Relaxed point defects in RbNa2NbO4 (I-42m)

Each is one defect in a periodic cell, named by the atoms that it adds and removes. Nearby atoms may have rearranged, and its site needn't be the most stable one. Unless it was free, the lattice is the bulk crystal's, which may come from another functional.

One interstitial O atom (Na12Nb6O25Rb6, charge -2), relaxed in r2SCAN:
49
Lattice="-5.9228 0 7.64 -5.9228 0 -7.64 -2.9614 -8.8842 -3.82" pbc="T T T"
O -7.516 -7.889 -8.354
Nb -9.077 -8.755 -7.563
O -7.94 -4.112 -6.679
Na -6.057 -8.749 -6.07
O -9.925 -7.846 -6.102
Na -6.179 -2.688 -5.912
Na -8.821 -5.973 -5.719
O -5.152 -4.482 -5.393
O -10.8 -4.884 -4.977
O -6.851 -6.968 -4.929
O -7.07 -1.467 -4.35
Nb -5.794 -5.662 -4.1
Nb -11.813 -5.972 -3.835
Rb -3.165 -2.993 -3.773
Rb -3.128 -8.766 -3.745
Rb -9.001 -3.15 -3.743
O -4.138 -6.273 -3.576
O -12.87 -4.853 -2.756
O -6.888 -4.859 -2.77
O -10.688 -6.991 -2.729
O -4.913 -1.028 -2.627
Na -6.087 -2.813 -2.145
Na -8.758 -5.96 -1.925
Na -11.894 -2.946 -1.879
Na -2.929 -6.048 -1.759
Na -8.854 -0.112 -1.794
O -4.266 -7.781 -1.221
O -7.811 -7.874 -1.102
O -9.935 -4.05 -1.144
O -4.174 -3.981 -1.139
O -1.911 -1.864 -1.043
O -7.789 -1.952 -0.888
Rb -11.802 -5.859 -0.095
Rb -5.878 -6.002 0.023
Nb -3.082 -2.952 -0.04
Rb -5.781 -0.019 -0.019
Nb -8.968 -3.005 0.086
O -10.085 -1.798 0.987
O -9.931 -7.773 1.054
O -7.945 -4.084 1.238
O -4.092 -1.945 1.19
Na -6.021 -3.013 1.895
Na -8.9 -0.02 1.929
Na -8.921 -5.953 2.113
Na -2.939 -0.271 2.26
O -6.995 -7.097 2.796
O -7.065 -1.143 2.817
Nb -5.932 -0.034 3.829
O -4.835 -1.112 4.912

One interstitial O atom (Na12Nb6O25Rb6, charge -1, atomic moments summing to 0.8 μB), loosely relaxed in r2SCAN:
49
Lattice="-5.9228 0 7.64 -5.9228 0 -7.64 -2.9614 -8.8842 -3.82" pbc="T T T"
O -10.191 -8.077 -9.062
O -7.569 -7.766 -8.348
Nb -8.959 -8.764 -7.524
O -7.887 -4.052 -6.626
O -9.879 -7.778 -6.213
Na -6.007 -8.835 -5.91
Na -6.122 -2.69 -5.891
Na -8.798 -5.91 -5.685
O -5.144 -4.5 -5.277
O -10.771 -4.861 -4.953
O -6.883 -6.992 -4.895
O -7.133 -1.292 -4.481
Nb -5.822 -5.705 -4.031
Rb -3.061 -8.828 -3.864
Rb -8.829 -8.864 -3.801
Nb -11.81 -5.95 -3.835
Rb -3.113 -3.036 -3.795
Rb -8.962 -3.111 -3.733
O -4.2 -6.379 -3.463
O -12.89 -4.848 -2.764
O -10.709 -6.98 -2.716
O -6.899 -4.874 -2.707
O -4.925 -1.107 -2.695
Na -6.002 -2.922 -1.953
Na -11.874 -8.856 -1.862
Na -8.803 -5.918 -1.888
Na -11.903 -2.939 -1.921
Na -8.844 -0.077 -1.857
Na -2.859 -6.046 -1.781
O -7.853 -7.845 -1.112
O -4.112 -4.079 -1.122
O -9.952 -3.989 -1.142
O -1.959 -1.868 -1.091
O -7.776 -1.913 -0.928
Rb -5.89 -6.03 0.007
Rb -11.76 -5.816 -0.038
Nb -3.065 -2.979 -0.041
Nb -8.946 -2.968 0.072
O -10.042 -1.791 1.041
O -9.957 -7.772 1.083
O -4.164 -1.968 1.099
O -7.931 -4.096 1.184
Na -6.033 -3.007 1.921
Na -3.135 -0.27 2.117
Na -8.942 -5.95 2.155
O -6.964 -7.071 2.76
O -7.087 -1.121 2.812
Nb -5.962 -0.012 3.829
O -4.84 -1.089 4.886

One interstitial Rb atom (Na12Nb6O24Rb7, charge +1), relaxed in r2SCAN:
49
Lattice="-5.9228 0 7.64 -5.9228 0 -7.64 -2.9614 -8.8842 -3.82" pbc="T T T"
Rb -8.917 -8.802 -11.318
O -7.721 -7.786 -8.67
Na -6.435 -3.84 -8.283
Nb -8.823 -8.81 -7.563
Rb -5.817 -6.258 -7.382
O -9.891 -7.657 -6.534
O -7.834 -3.972 -6.509
Na -5.859 -8.883 -5.586
Na -11.707 -8.717 -5.638
Na -8.923 -5.814 -5.592
Na -5.922 -2.932 -5.467
O -6.985 -6.954 -4.857
O -4.837 -4.865 -4.833
O -6.936 -0.989 -4.847
O -10.859 -4.678 -4.605
Rb -8.895 -8.768 -3.837
Rb -8.726 -2.799 -3.85
Nb -5.954 -5.879 -3.714
Rb -3.068 -2.955 -3.73
Nb -11.937 -5.902 -3.643
O -7.022 -4.661 -2.766
O -10.822 -6.978 -2.611
O -4.89 -6.939 -2.588
O -4.828 -1.028 -2.618
O -13.081 -4.915 -2.51
Na -9.044 -5.565 -2.095
Na -6.017 -2.862 -1.784
Na -3.087 -5.918 -1.66
Na -5.947 -8.771 -1.636
O -7.982 -7.337 -1.452
O -1.91 -1.917 -1.003
O -7.924 -1.819 -0.959
O -10.154 -3.956 -0.917
O -4.211 -3.953 -0.876
Nb -8.744 -8.527 -0.256
Rb -6.031 -5.916 0.092
Nb -8.975 -2.918 0.136
Nb -3.078 -2.86 0.128
O -9.759 -7.808 1.161
O -7.858 -4.005 1.17
O -4.065 -1.718 1.21
O -10.023 -1.862 1.264
Na -5.965 -2.894 1.772
Na -8.849 -0.021 1.939
Na -8.86 -5.894 2.053
O -6.861 -0.958 2.729
O -7.002 -6.966 2.832
O -4.246 -0.437 4.261
Rb -5.799 -2.523 4.84

O in place of one Rb atom (Na12Nb6O25Rb5, charge +1), loosely relaxed in r2SCAN:
48
Lattice="-5.9228 0 7.64 -5.9228 0 -7.64 -2.9614 -8.8842 -3.82" pbc="T T T"
O -7.853 -7.762 -8.525
Rb -5.986 -5.893 -7.618
O -7.849 -4.056 -6.538
O -10.054 -7.87 -6.394
Na -5.981 -2.844 -5.81
Na -5.815 -8.86 -5.663
Na -8.918 -5.961 -5.745
O -7.034 -7.001 -4.93
O -10.803 -4.911 -4.884
O -4.929 -4.794 -4.917
O -7.045 -1.117 -4.74
O -13.407 -7.485 -3.974
Rb -8.922 -3.035 -3.851
Nb -11.873 -5.931 -3.757
Nb -5.986 -5.905 -3.83
Rb -2.997 -2.942 -3.796
Nb -5.964 -0.016 -3.674
O -4.894 -6.983 -2.761
O -10.774 -6.958 -2.691
O -7.071 -4.859 -2.712
O -12.891 -4.787 -2.729
O -4.847 -1.085 -2.617
Na -12.028 -8.853 -1.971
Na -2.952 -6.08 -2.038
Na -8.901 -5.937 -1.855
Na -5.934 -3 -1.913
Na -8.958 -0.236 -1.922
Na -11.817 -2.824 -1.786
O -7.787 -7.867 -1.224
O -4.048 -4.148 -1.136
O -1.94 -1.941 -1.112
O -9.995 -4.065 -1.029
O -7.79 -1.984 -1.027
Rb -5.911 -6.005 -0.093
Nb -3.008 -3.03 -0.038
Rb -5.941 -0.024 0.007
Nb -8.871 -3.05 0.074
O -9.995 -7.786 0.888
O -4.101 -1.955 1.04
O -7.819 -4.194 1.14
O -9.923 -1.953 1.163
Na -2.841 -0.087 1.758
Na -9.088 -5.992 1.909
Na -5.958 -3.019 1.919
O -6.995 -7.005 2.396
O -7.057 -1.088 2.604
Nb -5.94 -0.032 3.681
O -4.863 -1.145 4.735

O in place of one Rb atom (Na12Nb6O25Rb5, charge -1), loosely relaxed in r2SCAN:
48
Lattice="-5.9228 0 7.64 -5.9228 0 -7.64 -2.9614 -8.8842 -3.82" pbc="T T T"
O -7.786 -7.709 -8.52
Nb -8.863 -8.839 -7.484
O -7.833 -4.002 -6.556
O -9.974 -7.795 -6.39
Na -5.959 -2.732 -5.861
Na -5.758 -8.748 -5.681
Na -8.865 -5.9 -5.716
O -6.99 -6.947 -4.882
O -10.706 -4.816 -4.883
O -4.892 -4.745 -4.933
O -6.991 -1.06 -4.708
Rb -3.009 -2.929 -3.879
Rb -8.87 -8.861 -3.797
Nb -11.821 -5.897 -3.827
Nb -5.931 -5.83 -3.803
Rb -8.86 -2.927 -3.815
O -10.769 -6.978 -2.708
O -4.83 -6.856 -2.711
O -7.032 -4.772 -2.704
O -4.785 -1.025 -2.593
Na -11.961 -8.821 -1.954
Na -2.909 -5.958 -1.954
Na -11.719 -2.907 -1.973
Na -8.879 -5.909 -1.883
Na -5.904 -2.925 -1.879
Na -8.995 -0.03 -1.816
O -1.895 -2.043 -1.491
O -7.737 -7.834 -1.239
O -9.954 -4.015 -1.082
O -4.028 -4.017 -1.066
O -7.776 -1.878 -1.04
O -1.794 -1.198 -0.232
Nb -8.856 -8.866 -0.135
Rb -5.901 -5.977 -0.007
Rb -11.829 -5.836 0.016
Nb -8.852 -2.977 0.034
Nb -2.981 -2.91 0.035
O -9.931 -7.71 0.878
O -7.794 -4.114 1.095
O -4.156 -1.974 1.133
O -9.895 -1.902 1.139
Na -2.739 -0.02 1.682
Na -8.902 -6.019 2.016
Na -5.969 -2.999 1.959
O -7.029 -1.053 2.638
O -6.957 -6.957 2.709
O -4.817 -1.084 4.747
O -6.992 -4.786 4.864

O in place of one Rb atom (Na12Nb6O25Rb5, charge -2, atomic moments summing to 0.9 μB), loosely relaxed in r2SCAN:
48
Lattice="-5.9228 0 7.64 -5.9228 0 -7.64 -2.9614 -8.8842 -3.82" pbc="T T T"
O -7.792 -7.688 -8.513
Rb -5.897 -5.838 -7.573
Nb -8.853 -8.779 -7.41
O -7.804 -4.003 -6.584
O -9.939 -7.715 -6.305
Na -6.12 -2.338 -6.128
Na -8.822 -5.828 -5.719
O -6.974 -6.986 -4.856
O -4.829 -4.866 -4.929
O -10.711 -4.815 -4.88
O -7.043 -0.989 -4.563
Rb -3.088 -2.954 -3.97
Nb -11.813 -5.941 -3.858
Rb -8.854 -2.945 -3.871
Rb -8.865 -8.864 -3.784
Nb -5.92 -5.861 -3.783
O -10.767 -6.996 -2.7
O -7.033 -4.766 -2.72
O -4.851 -6.871 -2.647
O -4.79 -0.99 -2.556
Na -11.96 -8.81 -1.906
Na -8.886 -5.899 -1.901
Na -2.935 -5.9 -1.905
Na -11.834 -2.875 -1.938
Na -5.859 -2.927 -1.871
Na -8.95 -0.054 -1.894
O -2.071 -2.214 -1.694
Na -2.633 -0.008 -1.659
O -7.768 -7.807 -1.209
O -9.984 -3.997 -1.118
O -7.769 -1.892 -1.084
O -4.053 -4.042 -1.035
Rb -5.88 -5.961 -0.015
Nb -8.864 -2.969 -0.012
Nb -2.922 -2.853 -0.021
O -1.643 -1.245 0.148
O -9.931 -7.752 0.911
O -7.813 -4.118 1.045
O -9.883 -1.861 1.083
O -4.169 -1.935 1.071
Na -2.752 -0.048 1.706
Na -5.941 -3.006 1.902
Na -8.874 -6.055 2.028
O -6.915 -7.008 2.645
O -7.026 -1.059 2.614
Nb -5.904 -0.003 3.689
O -4.809 -1.112 4.727
O -7.035 -4.871 4.792

O in place of one Rb atom (Na12Nb6O25Rb5, charge +2, atomic moments summing to 0.8 μB), loosely relaxed in r2SCAN:
48
Lattice="-5.9228 0 7.64 -5.9228 0 -7.64 -2.9614 -8.8842 -3.82" pbc="T T T"
O -7.786 -7.739 -8.488
O -7.735 -3.881 -6.698
O -10.051 -7.842 -6.483
Na -8.906 -5.894 -5.836
Na -5.867 -2.862 -5.756
Na -6.339 -8.763 -5.642
O -4.847 -4.868 -4.927
O -10.705 -4.822 -4.875
O -7.039 -1.058 -4.916
O -7.135 -6.899 -4.804
Rb -8.719 -3.043 -3.908
Rb -9.03 -8.829 -3.765
Nb -11.832 -5.887 -3.799
Nb -5.94 -5.875 -3.778
Nb -5.992 -0.006 -3.752
O -10.817 -6.951 -2.651
O -4.947 -1.132 -2.686
O -4.907 -6.942 -2.641
O -6.959 -4.784 -2.645
Na -12.056 -8.81 -2.041
Na -2.916 -6.034 -1.992
Na -11.65 -3.037 -1.989
Na -5.889 -8.83 -1.898
Na -8.886 -5.896 -1.948
Na -5.926 -2.948 -1.815
Na -8.987 -0.061 -1.829
O -1.751 -1.682 -1.489
O -3.927 -3.979 -1.112
O -7.805 -1.887 -1.062
O -9.927 -4.087 -1.031
O -1.118 -0.401 -1.048
O -8.001 -7.692 -0.816
Nb -2.87 -2.844 -0.145
Rb -11.804 -5.885 0.033
Rb -5.904 -5.91 0.023
Nb -8.832 -2.994 0.04
O -3.958 -1.786 0.895
O -7.729 -4.046 1.143
O -9.898 -1.926 1.147
O -10.074 -8.349 1.646
Na -5.835 -2.945 1.916
Na -8.812 -5.9 2.093
O -6.964 -6.994 2.749
O -6.99 -1.045 2.688
Rb -8.919 -2.933 3.73
Nb -5.938 -0.143 3.89
O -4.705 -1.29 4.59
O -7.014 -4.786 4.89

O in place of one Na atom (Na11Nb6O25Rb6, charge +1), loosely relaxed in r2SCAN:
48
Lattice="-5.9228 0 7.64 -5.9228 0 -7.64 -2.9614 -8.8842 -3.82" pbc="T T T"
O -8.364 -7.556 -9.238
Nb -8.986 -8.807 -7.74
O -7.827 -4.116 -6.623
O -9.907 -7.84 -6.485
Na -5.802 -8.862 -5.768
Na -11.836 -8.871 -5.727
Na -8.758 -5.94 -5.66
Na -5.982 -3.001 -5.736
O -10.657 -4.946 -4.988
O -4.839 -4.865 -4.819
O -6.84 -7.047 -4.715
O -7.111 -1.207 -4.663
Nb -11.789 -5.93 -3.859
Nb -5.813 -5.921 -3.687
Rb -9.008 -3.055 -3.749
Rb -2.91 -3.04 -3.716
O -4.609 -0.751 -3.107
O -12.711 -4.702 -2.829
O -10.773 -7.044 -2.71
O -6.963 -4.849 -2.733
O -4.655 -7.164 -2.485
Na -6.029 -2.843 -1.987
Na -8.904 -5.919 -1.853
Na -11.839 -2.892 -1.869
O -3.458 -6.53 -1.838
O -7.735 -7.769 -1.148
O -4.236 -3.81 -1.117
O -9.958 -4.026 -1.028
O -7.821 -1.827 -1.017
O -1.919 -1.842 -1.026
Rb -11.935 -5.91 -0.169
Nb -8.843 -8.834 -0.056
Nb -3.018 -2.968 0.01
Rb -5.866 -0.02 0.04
Rb -5.85 -5.838 0.08
Nb -8.905 -2.925 0.061
O -9.937 -7.734 1.006
O -7.822 -4 1.139
O -10.041 -1.848 1.12
O -4.029 -1.918 1.193
Na -8.752 -0.105 1.82
Na -8.843 -5.896 1.899
Na -5.913 -3 1.976
Na -3.02 -0.16 2.036
O -6.988 -6.977 2.689
O -6.952 -1.069 2.715
O -4.819 -1.023 4.876
Rb -5.855 -0.023 7.413

O in place of one Na atom (Na11Nb6O25Rb6, charge -3), loosely relaxed in r2SCAN:
48
Lattice="-5.9228 0 7.64 -5.9228 0 -7.64 -2.9614 -8.8842 -3.82" pbc="T T T"
O -7.64 -8.049 -8.592
O -7.856 -3.945 -6.565
O -9.978 -7.834 -6.53
Na -8.843 -5.884 -6.014
Na -5.973 -2.884 -5.835
Na -5.888 -8.771 -5.476
O -7.021 -6.794 -5.356
O -5.065 -4.781 -5.401
O -10.637 -4.925 -5.108
O -6.951 -1.167 -4.702
Nb -5.773 -6.01 -4
Nb -11.705 -5.893 -3.912
Rb -8.833 -3.131 -3.797
Rb -8.552 -8.697 -3.747
Rb -3.126 -3.329 -3.578
Nb -5.831 -0.076 -3.647
Rb -3.097 -8.537 -3.526
O -5.792 -7.865 -3.335
O -3.966 -5.955 -3.346
O -12.566 -4.583 -2.924
O -10.65 -6.985 -2.783
O -6.882 -4.955 -2.795
O -4.84 -1.154 -2.484
Na -8.752 -5.938 -1.913
Na -6.009 -3.035 -1.925
Na -8.851 -0.029 -1.777
Na -11.799 -2.849 -1.745
O -9.843 -4.042 -1.136
O -7.735 -1.89 -0.969
O -1.887 -1.845 -1.019
O -7.844 -7.765 -0.905
O -4.248 -3.811 -0.856
Rb -5.776 -5.96 -0.195
Rb -11.912 -5.89 -0.107
Nb -8.859 -2.989 0.06
Nb -3.042 -2.812 0.119
O -9.991 -1.833 1.003
O -7.775 -4.072 1.147
O -9.938 -7.844 1.215
O -4.06 -1.854 1.391
Na -8.791 -0.043 1.893
Na -5.954 -2.989 2.023
Na -8.958 -5.891 2.157
Na -3.012 -0.119 2.261
O -6.934 -6.999 2.746
O -7.009 -1.092 2.834
Nb -5.923 -0.031 3.948
O -4.739 -1.118 4.939

O in place of one Na atom (Na11Nb6O25Rb6, charge +2, atomic moments summing to 0.8 μB), loosely relaxed in r2SCAN:
48
Lattice="-5.9228 0 7.64 -5.9228 0 -7.64 -2.9614 -8.8842 -3.82" pbc="T T T"
O -8.358 -7.514 -9.227
Nb -8.996 -8.787 -7.74
O -7.818 -4.109 -6.597
O -9.925 -7.828 -6.481
Na -5.808 -8.858 -5.771
Na -5.96 -2.99 -5.714
Na -8.761 -5.95 -5.646
O -10.681 -4.949 -4.96
O -4.838 -4.86 -4.829
O -6.835 -7.05 -4.721
O -7.113 -1.182 -4.684
Nb -11.802 -5.952 -3.836
Rb -2.932 -2.997 -3.766
Nb -5.811 -5.919 -3.698
Rb -8.986 -3.044 -3.74
O -4.625 -0.742 -3.108
O -12.733 -4.681 -2.82
O -10.79 -7.043 -2.699
O -6.955 -4.85 -2.735
O -4.631 -7.14 -2.484
Na -6.025 -2.844 -2.024
O -3.441 -6.497 -1.854
Na -8.887 -5.926 -1.85
Na -8.874 -0.017 -1.914
Na -11.826 -2.871 -1.849
O -7.735 -7.781 -1.151
O -4.233 -3.825 -1.101
O -9.962 -4.039 -1.043
O -7.812 -1.849 -1.032
O -1.915 -1.85 -1.024
Nb -8.841 -8.845 -0.057
Rb -11.899 -5.917 -0.103
Nb -2.986 -2.972 0.02
Nb -8.902 -2.938 0.047
Rb -5.873 -0.018 0.031
Rb -5.881 -5.86 0.061
O -9.93 -7.749 1.011
O -7.826 -4.016 1.131
O -10.029 -1.855 1.102
O -4.031 -1.935 1.183
Na -8.762 -0.117 1.838
Na -8.861 -5.9 1.882
Na -5.938 -3.001 1.961
Na -3.016 -0.145 2.019
O -6.99 -6.985 2.704
O -6.95 -1.079 2.71
O -4.819 -1.032 4.879
Rb -5.859 -0.033 7.425

O in place of one Na atom (Na11Nb6O25Rb6, charge -2, atomic moments summing to 0.8 μB), loosely relaxed in r2SCAN:
48
Lattice="-5.9228 0 7.64 -5.9228 0 -7.64 -2.9614 -8.8842 -3.82" pbc="T T T"
Rb -8.882 -8.666 -11.254
O -7.646 -8.016 -8.592
O -7.835 -3.97 -6.554
O -9.973 -7.837 -6.533
Na -8.887 -5.89 -6.023
Na -5.971 -2.86 -5.852
Na -5.86 -8.781 -5.478
O -7.067 -6.822 -5.267
O -5.033 -4.727 -5.272
O -10.64 -4.904 -5.068
O -6.94 -1.168 -4.728
Nb -5.889 -5.935 -4.047
Nb -11.72 -5.899 -3.903
Rb -8.865 -3.074 -3.782
Rb -8.652 -8.772 -3.749
Nb -5.833 -0.071 -3.668
Rb -3.083 -3.266 -3.593
O -4.016 -6.117 -3.359
O -5.571 -7.735 -3.261
O -12.615 -4.632 -2.89
O -10.677 -7.005 -2.776
O -6.93 -4.921 -2.807
O -4.82 -1.129 -2.497
Na -8.804 -5.935 -1.895
Na -5.99 -3.006 -1.916
Na -11.803 -2.864 -1.786
Na -8.845 -0.018 -1.789
O -9.874 -4.032 -1.101
O -7.839 -7.79 -0.971
O -7.733 -1.882 -0.966
O -1.881 -1.847 -1.016
O -4.223 -3.848 -0.881
Rb -5.823 -5.956 -0.144
Rb -11.925 -5.88 -0.125
Nb -8.851 -2.984 0.069
Nb -3.022 -2.847 0.105
O -7.781 -4.086 1.148
O -9.962 -1.85 1.059
O -9.967 -7.803 1.153
O -4.033 -1.834 1.335
Na -8.79 -0.049 1.941
Na -5.93 -2.992 1.995
Na -8.948 -5.932 2.137
Na -2.974 -0.116 2.253
O -6.939 -6.982 2.717
O -6.997 -1.122 2.842
Nb -5.927 -0.016 3.923
O -4.767 -1.075 4.966

O in place of one Nb atom (Na12Nb5O25Rb6, charge +1), loosely relaxed in r2SCAN:
48
Lattice="-5.9228 0 7.64 -5.9228 0 -7.64 -2.9614 -8.8842 -3.82" pbc="T T T"
O -8.029 -8.01 -8.483
O -8.886 -8.867 -7.64
O -9.75 -7.999 -6.813
O -7.727 -3.95 -6.609
Na -5.962 -8.769 -5.801
Na -8.785 -5.902 -5.814
Na -5.845 -2.926 -5.668
O -7.019 -6.976 -4.902
O -10.701 -4.934 -4.889
O -4.837 -4.826 -4.909
O -6.788 -0.851 -4.647
Nb -11.847 -5.985 -3.822
Nb -5.922 -5.904 -3.822
Rb -8.897 -2.978 -3.804
O -5.069 -0.832 -2.986
O -12.995 -4.938 -2.755
O -10.845 -7.081 -2.679
O -4.825 -6.979 -2.746
O -7.008 -4.826 -2.736
Na -6.003 -2.924 -1.982
Na -8.846 -0.112 -1.97
Na -8.898 -5.946 -1.927
Na -11.876 -2.986 -1.903
Na -5.873 -8.768 -1.83
Na -3.065 -5.903 -1.821
O -1.97 -1.808 -1.173
O -7.802 -7.806 -1.08
O -9.961 -4.059 -1.11
O -7.785 -1.898 -1.06
O -4.124 -3.941 -1.034
Rb -11.82 -5.912 0.005
Rb -5.95 -5.909 -0.007
Nb -8.884 -2.989 -0.002
Nb -2.96 -2.885 -0.001
Rb -5.918 0 0.048
O -9.964 -7.806 1.076
O -7.809 -4.061 1.106
O -9.982 -1.897 1.056
O -3.947 -1.804 1.171
Na -8.872 -5.948 1.925
Na -5.889 -2.985 1.898
Na -8.919 -0.112 1.967
O -6.924 -7.079 2.671
O -6.996 -1.107 2.733
Rb -8.872 -2.977 3.805
Nb -5.921 -0.016 3.819
O -4.847 -1.109 4.904
Rb -5.925 -0.001 7.593

O in place of one Nb atom (Na12Nb5O25Rb6, charge -1), loosely relaxed in r2SCAN:
48
Lattice="-5.9228 0 7.64 -5.9228 0 -7.64 -2.9614 -8.8842 -3.82" pbc="T T T"
O -8.131 -8.005 -8.665
O -8.942 -8.828 -7.851
Rb -5.994 -5.956 -7.591
O -10.211 -7.536 -6.923
O -7.824 -4.025 -6.478
Na -11.745 -8.832 -5.818
Na -8.998 -5.976 -5.81
Na -5.513 -2.576 -5.194
O -4.867 -4.829 -4.998
O -7.08 -7.015 -4.944
O -6.841 -0.745 -4.847
O -10.814 -4.799 -4.651
Nb -5.976 -5.889 -3.918
Rb -8.788 -2.86 -3.856
Rb -3.018 -8.846 -3.849
Nb -11.902 -6.024 -3.709
O -4.489 -1.426 -3.343
O -4.895 -6.931 -2.817
O -7.021 -4.79 -2.814
O -10.839 -7.196 -2.713
O -12.979 -5.109 -2.471
Na -8.931 -5.951 -2.082
Na -5.807 -2.831 -2.113
Na -3.129 -0.116 -2.043
Na -11.772 -3.006 -1.889
Na -5.831 -8.656 -1.672
Na -3.24 -6.063 -1.513
O -7.727 -1.927 -1.171
O -7.894 -7.771 -1.119
O -9.901 -4.114 -1.139
O -1.829 -1.944 -1.12
O -4.124 -3.966 -0.923
Rb -6.138 -5.783 -0.079
Nb -8.856 -2.958 -0.08
Rb -5.941 -0.047 -0.043
Nb -2.919 -2.914 0.057
O -9.984 -1.83 0.872
O -10.039 -7.872 1.06
O -7.832 -3.977 1.123
O -3.898 -1.743 1.167
Na -8.938 -5.939 1.837
Na -5.831 -2.98 1.876
Na -9.172 -0.356 2.419
O -7.057 -6.961 2.713
O -6.975 -1.181 2.738
Nb -5.949 -0.027 3.795
Rb -8.631 -3.286 3.865
O -4.807 -1.065 4.869

O in place of one Nb atom (Na12Nb5O25Rb6, charge -3), loosely relaxed in r2SCAN:
48
Lattice="-5.9228 0 7.64 -5.9228 0 -7.64 -2.9614 -8.8842 -3.82" pbc="T T T"
Rb -6.063 -5.913 -7.613
O -10.059 -7.906 -7.22
O -8.034 -4.086 -6.655
Na -6.286 -2.714 -6.085
Na -9.054 -6.023 -5.94
Na -5.621 -8.833 -5.305
O -7.08 -6.912 -4.998
O -4.921 -4.765 -4.983
O -10.832 -5.116 -4.935
O -7.134 -1.16 -4.527
Nb -5.996 -5.857 -3.902
Rb -9.029 -3.195 -3.919
Rb -3.232 -2.777 -3.836
Rb -14.613 -8.75 -3.735
Nb -12.022 -6.13 -3.742
O -6.371 -0.304 -3.583
O -4.894 -7.058 -2.981
O -10.498 -7.037 -2.943
O -7.024 -4.838 -2.702
O -13.079 -7.049 -2.273
Na -8.72 -0.092 -2.193
Na -11.711 -8.792 -2.069
Na -8.903 -5.93 -1.947
Na -3.027 -5.863 -1.928
Na -11.966 -2.946 -1.881
Na -5.912 -2.887 -1.885
Na -5.788 -8.859 -1.743
O -4.065 -1.607 -1.459
O -7.783 -7.815 -1.088
O -4.139 -4.214 -1
O -10.061 -4.048 -1.047
O -7.854 -1.883 -1.044
O -1.538 -1.857 -0.497
Nb -3.214 -2.784 -0.062
Nb -8.87 -8.878 0.011
Nb -8.956 -2.96 0.015
Rb -5.808 -0.095 -0.017
Rb -5.97 -5.9 0.077
O -9.927 -7.763 1.103
O -7.884 -4.055 1.078
O -9.99 -1.86 1.124
O -4.133 -1.959 1.395
Na -8.867 -5.889 2.014
Na -6.082 -3.22 2.315
O -6.956 -7.115 2.493
O -7.07 -1.053 2.811
O -7.018 -4.467 4.388
O -4.851 -1.126 4.879

Rb in place of one O atom (Na12Nb6O23Rb7, charge +1), loosely relaxed in r2SCAN:
48
Lattice="-5.9228 0 7.64 -5.9228 0 -7.64 -2.9614 -8.8842 -3.82" pbc="T T T"
Rb -7.656 -7.802 -9.623
Rb -5.844 -5.811 -7.536
O -7.735 -3.967 -6.533
O -10.134 -7.806 -6.162
Na -6.028 -8.883 -5.9
Na -8.86 -5.912 -5.795
Na -5.937 -2.846 -5.6
O -6.902 -6.962 -4.955
O -6.816 -0.815 -4.974
O -10.764 -4.807 -4.923
O -4.802 -4.75 -4.843
Nb -11.818 -5.938 -3.882
Nb -5.888 -5.888 -3.818
Rb -8.867 -2.94 -3.837
Rb -8.58 -8.783 -3.74
Nb -6.227 -0.234 -3.286
O -4.686 -6.934 -2.8
O -12.971 -4.955 -2.756
O -10.791 -7.029 -2.738
O -7.006 -4.877 -2.707
O -4.931 -1.27 -2.431
Na -3.288 -5.246 -2.242
Na -11.89 -3.049 -2.059
Na -8.896 -5.907 -1.896
Na -5.787 -8.759 -1.835
Na -9.015 -0.095 -1.802
Na -6.072 -3.06 -1.688
O -2.019 -2.049 -1.291
O -9.993 -4.003 -1.163
O -7.763 -7.794 -1.117
O -4.267 -4.035 -0.722
O -7.797 -1.816 -0.742
Rb -0.328 -0.247 -0.388
Rb -5.966 -6.033 0.095
Nb -8.979 -3.016 0.069
Nb -2.978 -2.927 0.067
O -9.991 -7.867 0.977
O -7.924 -4.132 1.138
O -10.032 -1.826 1.095
Na -8.199 -0.366 1.142
O -3.862 -1.741 1.204
Na -5.871 -3.023 1.712
Na -8.912 -6.005 1.971
O -6.858 -1.178 2.621
O -7.055 -7.072 2.806
Rb -8.899 -2.746 3.716
Nb -5.884 -0.033 3.736
O -4.869 -1.101 4.892

Rb in place of one O atom (Na12Nb6O23Rb7, charge +3), loosely relaxed in r2SCAN:
48
Lattice="-5.9228 0 7.64 -5.9228 0 -7.64 -2.9614 -8.8842 -3.82" pbc="T T T"
Rb -8.562 -7.067 -8.642
O -7.662 -4.031 -6.538
O -9.983 -7.893 -6.339
Na -5.832 -2.925 -5.686
Na -8.899 -5.886 -5.592
Na -12.162 -8.696 -5.427
O -6.964 -6.973 -5.045
O -10.867 -4.918 -4.929
O -4.71 -4.818 -4.761
O -6.976 -1.076 -4.699
Rb -9.024 -3.091 -4.007
Nb -5.945 -5.95 -3.861
Nb -11.911 -5.887 -3.723
Rb -8.647 -8.78 -3.615
Na -3.241 -5.241 -2.978
Nb -6.622 -0.77 -2.91
O -4.861 -7.045 -2.776
O -7.051 -4.897 -2.776
O -10.848 -7.016 -2.655
O -12.937 -4.786 -2.612
O -4.856 -1.149 -2.606
Na -11.835 -2.928 -1.967
Na -8.868 -5.963 -1.887
Na -2.956 -0.011 -1.888
Na -5.776 -3.404 -1.673
O -7.655 -1.817 -1.569
O -9.929 -3.999 -1.209
O -1.904 -1.969 -1.226
O -7.733 -7.813 -1.055
O -3.896 -4.341 -1.034
Nb -8.798 -2.879 -0.302
Nb -2.863 -3.084 -0.067
Rb -0.177 -0.118 -0.12
Rb -5.912 -6.036 0.07
Rb -11.629 -5.777 0.091
O -7.711 -3.931 0.749
O -9.786 -1.74 0.789
O -9.96 -7.849 1.035
O -3.968 -1.988 0.977
Na -8.874 -5.893 1.734
Na -8.535 -0.133 1.743
Na -5.85 -3.015 1.824
Na -2.922 -0.081 1.939
O -6.816 -1.138 2.666
O -7.268 -6.896 2.98
Rb -8.81 -2.658 3.69
Nb -5.844 -0.031 3.832
O -4.764 -1.064 4.973
